Relaxed surfaces of AuCs2 (P-3m1)

Miller indices refer to the conventional cell with roughly a = 5.3 Å, c = 8.3 Å. A slab's termination, or an adsorbate's site, needn't be the most stable one. Unless it was free, the lattice is the bulk crystal's, which may come from another functional.

A (0001) slab (2 Au and 4 Cs atoms, net moment 0.7 μB), relaxed in r2SCAN+rVV10:
6
Lattice="5.06 0 0 -2.53 4.382 0 0 0 29.1526" pbc="T T F"
Cs 2.53 1.461 8.211
Au 0 0 10.158
Cs 0 2.921 12.175
Cs 2.53 1.461 16.978
Au 0 0 18.995
Cs 0 2.921 20.941

A (01-13) slab (5 Au and 10 Cs atoms, net moment 0.5 μB), relaxed in r2SCAN+rVV10:
15
Lattice="5.06 0 0 -2.53 15.8113 0 0 0 27.8112" pbc="T T F"
Cs 2.53 2.058 8.199
Au 2.53 15.634 9.078
Cs 0 13.242 9.731
Cs 0 6.017 10.607
Au 2.53 3.633 11.337
Cs 0 1.276 12.289
Cs 2.53 9.653 13.171
Au 0 7.287 13.906
Cs 2.53 4.92 14.641
Cs 0 13.297 15.522
Au 2.53 10.941 16.475
Cs 0 8.556 17.204
Cs 0 1.332 18.081
Au 0 14.75 18.733
Cs 2.53 12.515 19.612
